Relaxed crystal structures

Na2Zn(SeO4)2·2H2O (P-1), relaxed in r2SCAN+rVV10:
{"group": "P-1", "cell": {"a": 5.509, "b": 5.893, "c": 7.061, "alpha": 107.94, "beta": 98.73, "gamma": 107.87}, "sites": [["Na", "2i", 0.3434, 0.7178, 0.2469], ["Zn", "1a", 0, 0, 0], ["H", "2i", 0.0809, 0.1543, 0.7005], ["H", "2i", 0.1429, 0.1247, 0.3907], ["Se", "2i", 0.3278, 0.6647, 0.7585], ["O", "2i", 0.0724, 0.959, 0.2722], ["O", "2i", 0.0777, 0.6566, 0.8649], ["O", "2i", 0.2867, 0.3643, 0.625], ["O", "2i", 0.3472, 0.8332, 0.6136], ["O", "2i", 0.4009, 0.2282, 0.0486]]}

NaH2SO4(HSO4) (P1), relaxed in r2SCAN+rVV10:
{"group": "P1", "cell": {"a": 5.859, "b": 5.664, "c": 6.288, "alpha": 88.31, "beta": 81.87, "gamma": 52.84}, "sites": [["Na", "1a", 0, 0, 0], ["S", "1a", 0.5799, 0.7715, 0.262], ["S", "1a", 0.3998, 0.2605, 0.7639], ["O", "1a", 0.7847, 0.5156, 0.09], ["O", "1a", 0.6842, 0.6109, 0.4691], ["O", "1a", 0.6373, 0.9883, 0.2369], ["O", "1a", 0.2877, 0.8812, 0.258], ["O", "1a", 0.2866, 0.4308, 0.5579], ["O", "1a", 0.2035, 0.4977, 0.938], ["O", "1a", 0.6984, 0.1407, 0.7538], ["O", "1a", 0.3506, 0.0341, 0.7767], ["H", "1a", 0.9684, 0.5081, 0.0251], ["H", "1a", 0.5623, 0.7574, 0.5984], ["H", "1a", 0.4108, 0.2954, 0.4282]]}

NaH4BO4 (Cc), relaxed in r2SCAN+rVV10:
{"group": "Cc", "cell": {"a": 5.144, "b": 10.185, "c": 6.287, "beta": 90.67}, "sites": [["Na", "4a", 0, 0.0712, 0], ["B", "4a", 0.0084, 0.3557, 0.1527], ["O", "4a", 0.0437, 0.3198, -0.0753], ["O", "4a", 1.0397, 0.2336, 0.2828], ["O", "4a", 0.1924, 0.4566, 0.2168], ["O", "4a", 0.7428, 0.4048, 0.1762], ["H", "4a", 0.2239, 0.2965, -0.1064], ["H", "4a", 0.2224, 0.217, 0.3173], ["H", "4a", 0.1038, 0.5289, 0.2889], ["H", "4a", 0.6203, 0.3402, 0.1238]]}

NaH2BS3O12 (P1), relaxed in r2SCAN+rVV10:
{"group": "P1", "cell": {"a": 4.282, "b": 8.557, "c": 8.001, "alpha": 51.01, "beta": 73.85, "gamma": 73.41}, "sites": [["Na", "1a", 0.007, 0.443, 0.065], ["B", "1a", 0.1499, -0.0443, 0.2021], ["S", "1a", 0.6463, 0.1908, -0.0397], ["S", "1a", 1.2655, 0.5888, 0.3015], ["S", "1a", 0.0176, 0.8968, 0.5829], ["O", "1a", 0.3433, 0.1079, 0.1371], ["O", "1a", 0.5814, 0.2275, 0.7724], ["O", "1a", 0.9213, -0.08, 0.3956], ["O", "1a", 0.6907, 0.3552, 0.9532], ["O", "1a", 0.3798, 0.7793, 0.2369], ["O", "1a", -0.0592, 1.0215, 1.0429], ["O", "1a", 1.0277, 0.5172, 0.49], ["O", "1a", 0.06, 0.0872, 0.5206], ["O", "1a", 0.1939, 0.6304, 0.1113], ["O", "1a", 0.7184, 0.8161, 0.7553], ["O", "1a", 0.591, 0.4374, 0.3525], ["O", "1a", 0.2961, 0.7345, 0.6676], ["H", "1a", 0.6335, 0.3657, 0.5034], ["H", "1a", 0.548, 0.7833, 0.7154]]}

NaH2BS3O12 (C2), relaxed in r2SCAN+rVV10:
{"group": "C2", "cell": {"a": 9.261, "b": 13.763, "c": 4.24, "beta": 91.67}, "sites": [["Na", "2b", 0, 0.326, 0.5], ["B", "2a", 0, -0.0088, 0], ["S", "2b", 0, 0.1136, 0.5], ["S", "4c", 0.2208, 0.8614, 0.0193], ["O", "4c", 0.07, 0.0455, 0.2581], ["O", "4c", 0.1134, 0.1678, 0.6549], ["O", "4c", 0.1139, 0.9313, 0.8585], ["O", "4c", 0.3336, 0.9106, 0.1941], ["O", "4c", 0.1261, 0.802, 0.2404], ["O", "4c", 0.2704, 0.7994, 0.7681], ["H", "4c", 0.1775, 0.7932, 0.4524]]}

NaH2BS3O12 (C2), relaxed in r2SCAN+rVV10:
{"group": "C2", "cell": {"a": 9.702, "b": 13.308, "c": 4.239, "beta": 95.47}, "sites": [["Na", "2a", 0, 0, 0], ["H", "4c", 0.1712, 0.5119, 0.4865], ["B", "2a", 0, 0.3108, 0], ["S", "2b", 0, 0.184, 0.5], ["S", "4c", 0.2099, 0.4456, 0.0494], ["O", "4c", 0.068, 0.2536, 0.2683], ["O", "4c", 0.108, 0.1277, 0.6741], ["O", "4c", 0.1091, 0.3714, 0.8739], ["O", "4c", 0.1194, 0.5022, 0.2661], ["O", "4c", 0.1754, 0.8974, 0.7739], ["O", "4c", 0.2489, 0.0129, 0.1953]]}

NaH2BS3O12 (P1), relaxed in r2SCAN+rVV10:
{"group": "P1", "cell": {"a": 4.285, "b": 6.915, "c": 8.554, "alpha": 64.2, "beta": 75.03, "gamma": 89.05}, "sites": [["Na", "1a", 0.774, 0.028, 0.395], ["B", "1a", -0.0931, -0.0985, 0.0422], ["S", "1a", 0.4064, 0.1465, 0.0426], ["S", "1a", 0.7644, 0.535, 0.3596], ["S", "1a", 0.0671, 0.8335, 0.7449], ["O", "1a", 0.1056, -0.0278, 0.128], ["O", "1a", 0.6918, 0.0544, 0.956], ["O", "1a", 0.4649, 0.1545, 0.1982], ["O", "1a", 0.3407, 0.3348, 0.9028], ["O", "1a", 0.6931, 0.7073, 0.1873], ["O", "1a", 0.1342, 0.8594, 0.9029], ["O", "1a", -0.1428, 0.6282, 0.4628], ["O", "1a", 0.9408, 0.0179, 0.6296], ["O", "1a", 0.0477, 0.431, 0.2836], ["O", "1a", 0.8086, 0.6353, 0.8458], ["O", "1a", 0.4828, 0.3753, 0.4467], ["O", "1a", 0.3666, 0.7793, 0.6579], ["H", "1a", 0.2245, 0.4083, 0.3486], ["H", "1a", 0.6365, 0.6502, 0.7836]]}

NaLi(HSO4)2 (P1), relaxed in r2SCAN+rVV10:
{"group": "P1", "cell": {"a": 5.149, "b": 4.568, "c": 6.823, "alpha": 85.6, "beta": 92.16, "gamma": 87.68}, "sites": [["Li", "1a", 0, 0, 0], ["Na", "1a", 0.4779, -0.0663, 0.3149], ["S", "1a", -0.0413, 0.4534, 0.2879], ["S", "1a", 0.4907, -0.021, 0.7966], ["O", "1a", 0.1289, 0.2656, 0.1791], ["O", "1a", 0.8472, 0.7084, 0.1671], ["O", "1a", 0.1456, 0.5976, 0.4394], ["O", "1a", 0.7649, 0.2959, 0.396], ["O", "1a", 0.3421, 0.838, 0.9516], ["O", "1a", 0.6808, 0.1803, 0.8714], ["O", "1a", 0.6541, 0.7317, 0.7032], ["O", "1a", 0.3288, 0.1191, 0.6343], ["H", "1a", 0.226, 0.4374, 0.5321], ["H", "1a", 0.6536, 0.5349, 0.778]]}

Na2Mg(SeO4)2·2H2O (P-1), relaxed in r2SCAN+rVV10:
{"group": "P-1", "cell": {"a": 5.495, "b": 5.882, "c": 7.113, "alpha": 108.17, "beta": 98.64, "gamma": 107.55}, "sites": [["Na", "2i", 0.3409, 0.7155, 0.2484], ["Mg", "1a", 0, 0, 0], ["H", "2i", 0.0788, 0.1552, 0.698], ["H", "2i", 0.1446, 0.1211, 0.3917], ["Se", "2i", 0.3312, 0.6673, 0.7585], ["O", "2i", 0.0696, 0.9583, 0.2714], ["O", "2i", 0.0852, 0.6645, 0.8686], ["O", "2i", 0.2868, 0.3655, 0.6256], ["O", "2i", 0.3487, 0.8352, 0.6143], ["O", "2i", 0.3944, 0.2278, 0.0544]]}
